Relaxed structures: AgCdGaTe3

In AgCdGaTe3, one Ag atom in 6 was replaced by Au or Pb. All runs used one cell of 36 atoms, in which the atoms and the lattice relaxed.

AgCdGaTe3 (Cm), relaxed in r2SCAN:
{"group": "Cm", "cell": {"a": 14.904, "b": 4.462, "c": 6.462, "beta": 115.69}, "sites": [["Ag", "2a", 0.4996, 0.5, 0.0024], ["Cd", "2a", 0.172, 0.5, 0.6793], ["Ga", "2a", 0.3399, 0, 0.3631], ["Te", "2a", 0.1749, 0, 0.4141], ["Te", "2a", 0.34, 0.5, 0.1205], ["Te", "2a", 0.4983, 0, 0.7486]]}

AgCdGaTe3 (Cm), relaxed in r2SCANh:
{"group": "Cm", "cell": {"a": 14.888, "b": 4.445, "c": 6.464, "beta": 115.71}, "sites": [["Ag", "2a", 0.4996, 0.5, 0.9961], ["Cd", "2a", 0.1719, 0.5, 0.6647], ["Ga", "2a", 0.34, 0, 0.3169], ["Te", "2a", 0.1755, 0, 0.9363], ["Te", "2a", 0.3395, 0.5, 0.5582], ["Te", "2a", 0.4983, 0, 0.2493]]}

Au substituting for Ag in AgCdGaTe3 (Cm), 1 in 6, relaxed in r2SCAN:
36
Lattice="-7.444 -6.6989 0.0341 7.444 -6.6989 -0.0341 -5.5334 0 11.6465" pbc="T T T"
Ag -0.014 -8.909 0.039
Ag -0.014 -4.489 0.039
Te -2.72 -8.931 0.715
Te 4.783 -6.699 0.667
Te -2.72 -4.467 0.715
Ga -3.368 -11.173 2.122
Ga -3.411 -6.699 2.12
Ga -3.368 -2.225 2.122
Te 1.474 -8.922 2.41
Te -6.021 -6.699 2.369
Te 1.474 -4.476 2.41
Cd -6.751 -8.919 3.96
Cd 0.671 -6.699 3.959
Cd -6.751 -4.479 3.96
Te -2.085 -11.164 4.363
Te -2.114 -6.699 4.358
Te -2.085 -2.234 4.363
Ag -2.782 -8.934 5.835
Ag 4.664 -6.699 5.797
Ag -2.782 -4.464 5.835
Te -5.486 -8.931 6.538
Te 1.961 -6.699 6.519
Te -5.486 -4.467 6.538
Ga -6.153 -6.699 7.949
Ga -6.161 -11.164 7.959
Ga -6.161 -2.234 7.959
Te -1.316 -8.935 8.227
Te -1.316 -4.463 8.227
Te -8.755 -6.699 8.26
Cd -9.537 -8.926 9.806
Cd -2.071 -6.699 9.774
Cd -9.537 -4.472 9.806
Te -4.876 -11.153 10.211
Te -4.854 -6.699 10.184
Te -4.876 -2.245 10.211
Au 1.887 -6.699 11.532

Au substituting for Ag in AgCdGaTe3 (Cm), 1 in 6, relaxed in PBEsol:
36
Lattice="-7.3783 -6.6549 0.0177 7.3783 -6.6549 -0.0177 -5.4595 0 11.4982" pbc="T T T"
Ag -0.006 -8.858 0.027
Ag -0.006 -4.451 0.027
Te -2.67 -8.872 0.686
Te 4.759 -6.655 0.654
Te -2.67 -4.437 0.686
Ga -3.341 -11.099 2.08
Ga -3.368 -6.655 2.082
Ga -3.341 -2.211 2.08
Te -5.979 -6.655 2.344
Te 1.434 -8.866 2.372
Te 1.434 -4.444 2.372
Cd -6.693 -8.868 3.911
Cd 0.674 -6.655 3.916
Cd -6.693 -4.442 3.911
Te -2.07 -11.09 4.335
Te -2.086 -6.655 4.335
Te -2.07 -2.22 4.335
Ag -2.735 -8.874 5.76
Ag -2.735 -4.436 5.76
Ag -2.732 0 5.755
Te -5.398 -8.872 6.434
Te 1.985 -6.655 6.428
Te -5.398 -4.438 6.434
Ga -6.087 -11.092 7.839
Ga -6.083 -6.655 7.831
Ga -6.087 -2.218 7.839
Te -1.311 -8.874 8.117
Te -8.687 -6.655 8.133
Te -1.311 -4.436 8.117
Cd -9.43 -8.87 9.672
Cd -2.04 -6.655 9.658
Cd -9.43 -4.44 9.672
Te -4.812 -11.082 10.104
Te -4.801 -6.655 10.084
Te -4.812 -2.227 10.104
Au 1.929 -6.655 11.438

Au substituting for Ag in AgCdGaTe3 (Cm), 1 in 6, relaxed in r2SCANh:
36
Lattice="-7.437 -6.6713 0.0397 7.437 -6.6713 -0.0397 -5.537 0 11.6485" pbc="T T T"
Ag -0.015 -8.876 0.04
Ag -0.015 -4.467 0.04
Te -2.724 -8.894 0.717
Te 4.773 -6.671 0.663
Te -2.724 -4.449 0.717
Ga -3.365 -11.127 2.123
Ga -3.409 -6.671 2.119
Ga -3.365 -2.216 2.123
Te 1.478 -8.885 2.41
Te -6.011 -6.671 2.38
Te 1.478 -4.458 2.41
Cd -6.747 -8.885 3.964
Cd 0.666 -6.671 3.955
Cd -6.747 -4.458 3.964
Te -2.113 -6.671 4.349
Te -2.082 -11.118 4.355
Te -2.082 -2.225 4.355
Ag -2.787 -8.897 5.84
Ag 4.653 -6.671 5.797
Ag -2.787 -4.446 5.84
Te -5.494 -8.895 6.543
Te 1.945 -6.671 6.516
Te -5.494 -4.447 6.543
Ga -6.161 -11.119 7.963
Ga -6.153 -6.671 7.952
Ga -6.161 -2.223 7.963
Te -1.316 -8.898 8.23
Te -1.316 -4.445 8.23
Te -8.748 -6.671 8.268
Cd -9.537 -8.89 9.811
Cd -2.078 -6.671 9.774
Cd -9.537 -4.453 9.811
Te -4.877 -11.113 10.206
Te -4.855 -6.671 10.178
Te -4.877 -2.23 10.206
Au 1.878 -6.671 11.546

Au substituting for Ag in AgCdGaTe3 (Cm), 1 in 6, relaxed in HSE06:
36
Lattice="-7.4594 -6.6974 0.0359 7.4594 -6.6974 -0.0359 -5.5476 0 11.6785" pbc="T T T"
Ag -0.011 -8.914 0.033
Ag -0.011 -4.48 0.033
Te -2.734 -8.929 0.716
Te 4.786 -6.697 0.666
Te -2.734 -4.466 0.716
Ga -3.375 -11.171 2.126
Ga -3.416 -6.697 2.123
Ga -3.375 -2.224 2.126
Te 1.482 -8.92 2.417
Te -6.027 -6.697 2.393
Te 1.482 -4.475 2.417
Cd -6.767 -8.923 3.973
Cd 0.671 -6.697 3.963
Cd -6.767 -4.472 3.973
Te -2.087 -11.162 4.364
Te -2.115 -6.697 4.358
Te -2.087 -2.233 4.364
Ag 4.674 -6.697 5.814
Ag -2.789 -8.931 5.852
Ag -2.789 -4.464 5.852
Te 1.95 -6.697 6.534
Te -5.51 -8.931 6.56
Te -5.51 -4.464 6.56
Ga -6.177 -11.164 7.984
Ga -6.169 -6.697 7.972
Ga -6.177 -2.231 7.984
Te -1.318 -8.933 8.255
Te -8.771 -6.697 8.29
Te -1.318 -4.462 8.255
Cd -9.562 -8.925 9.833
Cd -2.08 -6.697 9.799
Cd -9.562 -4.47 9.833
Te -4.887 -11.163 10.232
Te -4.864 -6.697 10.204
Te -4.887 -2.232 10.232
Au 1.903 -6.697 11.599

Pb substituting for Ag in AgCdGaTe3 (Cm), 1 in 6, relaxed in r2SCAN:
36
Lattice="-7.5071 -6.8315 0.0237 7.5071 -6.8315 -0.0237 -5.5639 0 11.6746" pbc="T T T"
Ag -0.033 -9.086 0.032
Ag -0.033 -4.577 0.032
Pb 7.458 -6.832 0.05
Te -2.753 -9.109 0.737
Te 4.344 -6.832 0.717
Te -2.753 -4.554 0.737
Ga -3.471 -11.336 2.133
Ga -3.262 -6.832 2.148
Ga -3.471 -2.327 2.133
Te 1.422 -9.144 2.447
Te 1.422 -4.519 2.447
Te -5.853 -6.832 2.72
Cd 0.735 -6.832 3.949
Cd -6.875 -9.154 4.051
Cd -6.875 -4.509 4.051
Te -2.16 -11.389 4.382
Te -2.037 -6.832 4.434
Te -2.16 -2.274 4.382
Ag -2.774 -9.107 5.844
Ag 4.717 -6.832 5.797
Ag -2.774 -4.556 5.844
Te 2.013 -6.832 6.52
Te -5.508 -9.092 6.551
Te -5.508 -4.571 6.551
Ga -6.164 -11.38 7.841
Ga -6.164 -2.283 7.841
Ga -6.19 -6.832 7.914
Te -1.266 -9.11 8.25
Te -8.809 -6.832 8.245
Te -1.266 -4.553 8.25
Cd -2.194 -6.832 9.661
Cd -9.469 -9.097 9.789
Cd -9.469 -4.566 9.789
Te -4.793 -11.227 10.085
Te -4.793 -2.436 10.085
Te -4.953 -6.832 10.203

Pb substituting for Ag in AgCdGaTe3 (Cm), 1 in 6, relaxed in PBEsol:
36
Lattice="-7.4264 -6.786 0.01 7.4264 -6.786 -0.01 -5.4833 0 11.5147" pbc="T T T"
Ag -0.024 -9.025 0.027
Ag -0.024 -4.547 0.027
Pb 7.361 -6.786 0.057
Te -2.695 -9.048 0.71
Te 4.28 -6.786 0.714
Te -2.695 -4.524 0.71
Ga -3.425 -11.254 2.108
Ga -3.215 -6.786 2.112
Ga -3.425 -2.318 2.108
Te 1.39 -9.081 2.406
Te 1.39 -4.491 2.406
Te -5.803 -6.786 2.667
Cd 0.731 -6.786 3.896
Cd -6.792 -9.092 3.983
Cd -6.792 -4.48 3.983
Te -2.128 -11.311 4.363
Te -2.013 -6.786 4.407
Te -2.128 -2.261 4.363
Ag 4.685 -6.786 5.731
Ag -2.728 -9.044 5.763
Ag -2.728 -4.528 5.763
Te -5.412 -9.027 6.442
Te 2.025 -6.786 6.421
Te -5.412 -4.545 6.442
Ga -6.085 -11.302 7.719
Ga -6.085 -2.27 7.719
Ga -6.107 -6.786 7.804
Te -1.265 -9.055 8.128
Te -8.723 -6.786 8.113
Te -1.265 -4.517 8.128
Cd -2.144 -6.786 9.525
Cd -9.356 -9.033 9.65
Cd -9.356 -4.539 9.65
Te -4.727 -11.136 9.964
Te -4.727 -2.436 9.964
Te -4.877 -6.786 10.095

Pb substituting for Ag in AgCdGaTe3 (Cm), 1 in 6, relaxed in HSE06:
36
Lattice="-7.5299 -6.833 0.0374 7.5299 -6.833 -0.0374 -5.602 0 11.7061" pbc="T T T"
Ag -0.029 -9.093 0.027
Pb 7.478 -6.833 0.002
Ag -0.029 -4.573 0.027
Te 4.37 -6.833 0.733
Te -2.764 -9.115 0.752
Te -2.764 -4.551 0.752
Ga -3.499 -11.338 2.153
Ga -3.284 -6.833 2.155
Ga -3.499 -2.328 2.153
Te 1.42 -9.146 2.461
Te 1.42 -4.52 2.461
Te -5.888 -6.833 2.698
Cd 0.721 -6.833 3.954
Cd -6.906 -9.142 4.058
Cd -6.906 -4.524 4.058
Te -2.167 -11.393 4.391
Te -2.052 -6.833 4.437
Te -2.167 -2.273 4.391
Ag 4.715 -6.833 5.806
Ag -2.8 -9.11 5.859
Ag -2.8 -4.556 5.859
Te 1.996 -6.833 6.53
Te -5.55 -9.088 6.57
Te -5.55 -4.578 6.57
Ga -6.202 -11.38 7.869
Ga -6.225 -6.833 7.946
Ga -6.202 -2.286 7.869
Te -1.281 -9.105 8.277
Te -8.843 -6.833 8.291
Te -1.281 -4.561 8.277
Cd -2.204 -6.833 9.708
Cd -9.503 -9.105 9.827
Cd -9.503 -4.561 9.827
Te -4.809 -11.233 10.101
Te -4.809 -2.433 10.101
Te -4.971 -6.833 10.225
